Relaxed structures: Fm-3m Cu(100) on P21/c Ca3WO6(001)

5 cells of Cu(100) on 1 of Ca3WO6(001), with [031] along [100]; the film is strained by +3.0% and −2.2% in the plane and −0.2% along its normal. The learned potential PET-MAD placed the film on the substrate, for up to three pairs of terminations. DFT then relaxed up to 6 Å on each side of the interface, with the rest of the substrate held and the rest of the film rigid, and the same atoms of each slab alone.

The interface (15 Ca, 35 Cu, 30 O and 5 W atoms), relaxed in r2SCAN+rVV10:
85
Lattice="5.5181 0 0 0 5.8114 0 0 0 44.8" pbc="T T F"
O 0.948 4.418 6.727
O 1.636 1.131 7.257
Ca 2.792 3.073 7.296
W 0.288 5.799 7.695
O 4.601 1.487 7.889
O 4.194 4.713 8.002
Ca 3.065 0.414 9.356
Ca 5.452 3.156 9.416
O 0.895 5.412 9.366
O 2.243 2.666 9.601
O 3.798 4.499 10.895
O 4.402 1.844 10.976
W 2.839 2.919 11.411
Ca 0.091 5.791 11.485
O 1.284 3.922 11.832
O 1.936 1.302 11.994
O 3.485 3.217 13.223
Ca 0.178 2.558 13.371
Ca 2.752 5.464 13.468
O 4.964 0.311 13.616
O 0.994 4.208 14.845
O 1.647 1.016 15.007
W 0.073 0 15.411
Ca 2.833 2.906 15.411
O 4.019 4.796 15.816
O 4.671 1.604 15.978
O 0.702 5.5 17.206
Ca 2.913 0.348 17.355
Ca 5.487 3.253 17.451
O 2.18 2.595 17.6
O 3.729 4.51 18.828
O 4.381 1.89 18.991
Ca 0.049 0 19.395
W 2.808 2.906 19.395
O 1.235 3.922 19.799
O 1.887 1.302 19.961
O 3.434 3.221 21.184
Ca 0.118 2.554 21.323
Ca 2.712 5.465 21.419
O 4.926 0.296 21.569
O 0.907 4.168 22.856
O 1.607 0.993 22.967
W 0.01 0.012 23.385
Ca 2.774 2.93 23.389
O 3.954 4.804 23.771
O 4.598 1.611 23.886
Ca 2.768 0.439 25.143
Ca 0.048 3.259 25.157
O 0.605 5.542 25.178
O 2.113 2.561 25.504
Cu 1.92 2.422 27.434
Cu 0.671 5.71 27.424
Cu 4.102 1.192 27.736
Cu 3.036 4.699 27.713
Cu 5.123 3.464 27.861
Cu 2.365 0.59 29.318
Cu 0.279 1.744 29.369
Cu 3.45 2.875 29.439
Cu 1.337 4.096 29.378
Cu 4.662 5.282 29.419
Cu 0.776 0.011 31.176
Cu 4.072 1.17 31.153
Cu 1.853 2.329 31.185
Cu 5.173 3.493 31.15
Cu 2.976 4.675 31.16
Cu 2.418 0.592 32.938
Cu 0.211 1.754 32.938
Cu 3.522 2.917 32.938
Cu 1.315 4.079 32.938
Cu 4.625 5.241 32.938
Cu 0.762 0.009 34.687
Cu 4.073 1.171 34.687
Cu 1.866 2.334 34.687
Cu 5.177 3.496 34.687
Cu 2.97 4.658 34.687
Cu 2.416 0.593 36.46
Cu 0.209 1.755 36.46
Cu 3.52 2.918 36.46
Cu 1.312 4.08 36.46
Cu 4.623 5.242 36.46
Cu 0.76 0.012 38.172
Cu 4.071 1.174 38.172
Cu 1.863 2.337 38.172
Cu 5.174 3.499 38.172
Cu 2.967 4.661 38.172

The slab of P21/c Ca3WO6(001) alone (15 Ca, 30 O and 5 W atoms), relaxed in r2SCAN+rVV10:
50
Lattice="5.5181 0 0 0 5.8114 0 0 0 32" pbc="T T F"
O 0.948 4.418 6.606
O 1.636 1.131 7.136
Ca 2.792 3.073 7.175
W 0.288 5.799 7.574
O 4.601 1.487 7.769
O 4.194 4.713 7.881
Ca 3.065 0.414 9.236
O 0.895 5.412 9.245
Ca 5.452 3.156 9.295
O 2.243 2.666 9.48
O 3.798 4.499 10.775
O 4.402 1.844 10.855
W 2.839 2.919 11.29
Ca 0.091 5.791 11.364
O 1.284 3.922 11.711
O 1.936 1.302 11.874
O 3.485 3.217 13.102
Ca 0.178 2.558 13.251
Ca 2.752 5.464 13.347
O 4.964 0.311 13.496
O 0.994 4.208 14.724
O 1.647 1.016 14.886
W 0.073 0 15.291
Ca 2.833 2.906 15.291
O 4.019 4.796 15.695
O 4.671 1.604 15.857
O 0.702 5.5 17.085
Ca 2.913 0.348 17.234
Ca 5.487 3.253 17.331
O 2.18 2.595 17.479
O 3.729 4.51 18.708
O 4.381 1.89 18.87
Ca 0.049 0 19.274
W 2.808 2.906 19.274
O 1.235 3.922 19.678
O 1.887 1.302 19.841
O 3.438 3.224 21.062
Ca 0.123 2.55 21.206
Ca 2.701 5.466 21.316
O 4.922 0.298 21.444
O 0.858 4.144 22.778
O 1.585 0.976 22.884
W 5.477 0.001 23.27
Ca 2.809 2.929 23.266
O 3.849 4.888 23.601
O 4.63 1.642 23.784
Ca 2.641 0.472 25.025
Ca 0.2 3.218 25.057
O 0.512 5.494 25.065
O 2.204 2.571 25.384

The strained slab of Fm-3m Cu(100) alone (35 Cu atoms), relaxed in r2SCAN+rVV10:
35
Lattice="5.5181 0 0 0 5.8114 0 0 0 24" pbc="T T F"
Cu 0.762 0.001 6.738
Cu 4.073 1.163 6.738
Cu 1.866 2.325 6.738
Cu 5.176 3.487 6.738
Cu 2.97 4.65 6.738
Cu 2.418 0.583 8.458
Cu 0.21 1.745 8.458
Cu 3.521 2.907 8.458
Cu 1.314 4.069 8.458
Cu 4.625 5.231 8.458
Cu 0.762 0.002 10.232
Cu 4.073 1.164 10.232
Cu 1.866 2.326 10.232
Cu 5.177 3.489 10.232
Cu 2.969 4.651 10.232
Cu 2.418 0.583 12
Cu 0.211 1.745 12
Cu 3.522 2.908 12
Cu 1.314 4.07 12
Cu 4.625 5.232 12
Cu 0.762 0 13.749
Cu 4.073 1.162 13.749
Cu 1.866 2.325 13.749
Cu 5.177 3.487 13.749
Cu 2.969 4.649 13.749
Cu 2.416 0.584 15.522
Cu 0.208 1.746 15.522
Cu 3.519 2.909 15.522
Cu 1.312 4.071 15.522
Cu 4.623 5.233 15.522
Cu 0.759 0.003 17.234
Cu 4.07 1.165 17.234
Cu 1.863 2.327 17.234
Cu 5.174 3.49 17.234
Cu 2.967 4.652 17.234

The interface (15 Ca, 35 Cu, 30 O and 5 W atoms), relaxed in r2SCAN+rVV10:
85
Lattice="5.5181 0 0 0 5.8114 0 0 0 44.8" pbc="T T F"
O 0.672 5.48 6.85
Ca 2.68 0.311 7.19
O 2.389 2.595 7.171
Ca 0.253 3.37 7.215
O 3.769 4.553 8.466
O 4.558 1.985 8.649
Ca 0.073 0.022 8.977
W 2.929 2.909 8.972
O 1.299 3.881 9.354
O 2.031 1.234 9.454
O 3.476 3.202 10.8
Ca 0.183 2.562 10.926
Ca 2.757 5.456 11.024
O 4.964 0.319 11.184
O 0.994 4.208 12.402
O 1.647 1.016 12.564
W 0.073 0 12.968
Ca 2.833 2.906 12.968
O 4.019 4.796 13.373
O 4.671 1.604 13.535
O 0.702 5.5 14.763
Ca 2.913 0.348 14.912
Ca 5.487 3.253 15.008
O 2.18 2.595 15.157
O 3.729 4.51 16.385
O 4.381 1.89 16.547
Ca 0.049 0 16.952
W 2.808 2.906 16.952
O 1.235 3.922 17.356
O 1.887 1.302 17.518
O 3.436 3.217 18.747
Ca 0.129 2.558 18.895
Ca 2.703 5.464 18.992
O 4.915 0.311 19.14
O 0.945 4.208 20.369
O 1.595 1.01 20.525
W 0.028 0.004 20.948
Ca 2.79 2.892 20.881
O 3.98 4.773 21.364
O 4.608 1.599 21.481
O 0.643 5.526 22.753
Ca 2.885 0.307 22.935
O 2.069 2.616 23.025
Ca 5.377 3.276 22.965
O 4.265 1.843 24.376
O 3.752 4.423 24.358
W 2.69 2.891 24.742
Ca 0.015 0.065 25.001
O 1.937 1.255 25.329
O 1.205 3.875 25.29
Cu 2.079 1.278 27.302
Cu 0.949 3.739 27.296
Cu 4.273 2.478 27.412
Cu 3.265 4.76 27.43
Cu 5.343 0.202 27.702
Cu 2.605 3.076 29.129
Cu 3.651 0.795 29.205
Cu 0.459 1.959 29.168
Cu 4.86 4.183 29.192
Cu 1.567 5.375 29.176
Cu 5.381 0.178 30.927
Cu 2.06 1.338 30.971
Cu 4.279 2.493 30.951
Cu 0.982 3.665 30.963
Cu 3.193 4.807 30.952
Cu 3.731 0.753 32.723
Cu 0.42 1.915 32.723
Cu 2.627 3.077 32.723
Cu 4.835 4.24 32.723
Cu 1.524 5.402 32.723
Cu 5.386 0.173 34.472
Cu 2.075 1.336 34.472
Cu 4.282 2.498 34.472
Cu 0.971 3.66 34.472
Cu 3.179 4.823 34.472
Cu 3.729 0.752 36.245
Cu 0.418 1.914 36.245
Cu 2.625 3.076 36.245
Cu 4.832 4.239 36.245
Cu 1.521 5.401 36.245
Cu 5.383 0.171 37.957
Cu 2.072 1.333 37.957
Cu 4.279 2.495 37.957
Cu 0.969 3.658 37.957
Cu 3.176 4.82 37.957

The slab of P21/c Ca3WO6(001) alone (15 Ca, 30 O and 5 W atoms), relaxed in r2SCAN+rVV10:
50
Lattice="5.5181 0 0 0 5.8114 0 0 0 32" pbc="T T F"
O 0.672 5.48 6.614
O 2.389 2.595 6.936
Ca 2.68 0.311 6.955
Ca 0.253 3.37 6.979
O 3.769 4.553 8.23
O 4.558 1.985 8.413
Ca 0.073 0.022 8.742
W 2.929 2.909 8.736
O 1.299 3.881 9.119
O 2.031 1.234 9.219
O 3.476 3.202 10.564
Ca 0.183 2.562 10.69
Ca 2.757 5.456 10.789
O 4.964 0.319 10.949
O 0.994 4.208 12.166
O 1.647 1.016 12.328
W 0.073 0 12.733
Ca 2.833 2.906 12.733
O 4.019 4.796 13.137
O 4.671 1.604 13.299
O 0.702 5.5 14.527
Ca 2.913 0.348 14.676
Ca 5.487 3.253 14.773
O 2.18 2.595 14.921
O 3.729 4.51 16.15
O 4.381 1.89 16.312
Ca 0.049 0 16.716
W 2.808 2.906 16.716
O 1.235 3.922 17.12
O 1.887 1.302 17.283
O 3.436 3.217 18.511
Ca 0.129 2.558 18.66
Ca 2.703 5.464 18.756
O 4.915 0.311 18.905
O 0.945 4.208 20.133
O 1.593 1.009 20.261
Ca 2.789 2.879 20.635
W 0.043 0.013 20.712
O 3.999 4.747 21.149
O 4.603 1.592 21.231
O 0.648 5.577 22.522
Ca 2.951 0.246 22.713
O 1.99 2.508 22.755
Ca 5.337 3.321 22.764
O 4.212 1.81 24.125
O 3.801 4.394 24.233
W 2.596 2.889 24.427
Ca 0.092 0.163 24.826
O 1.251 4.032 24.872
O 1.94 1.502 25.386
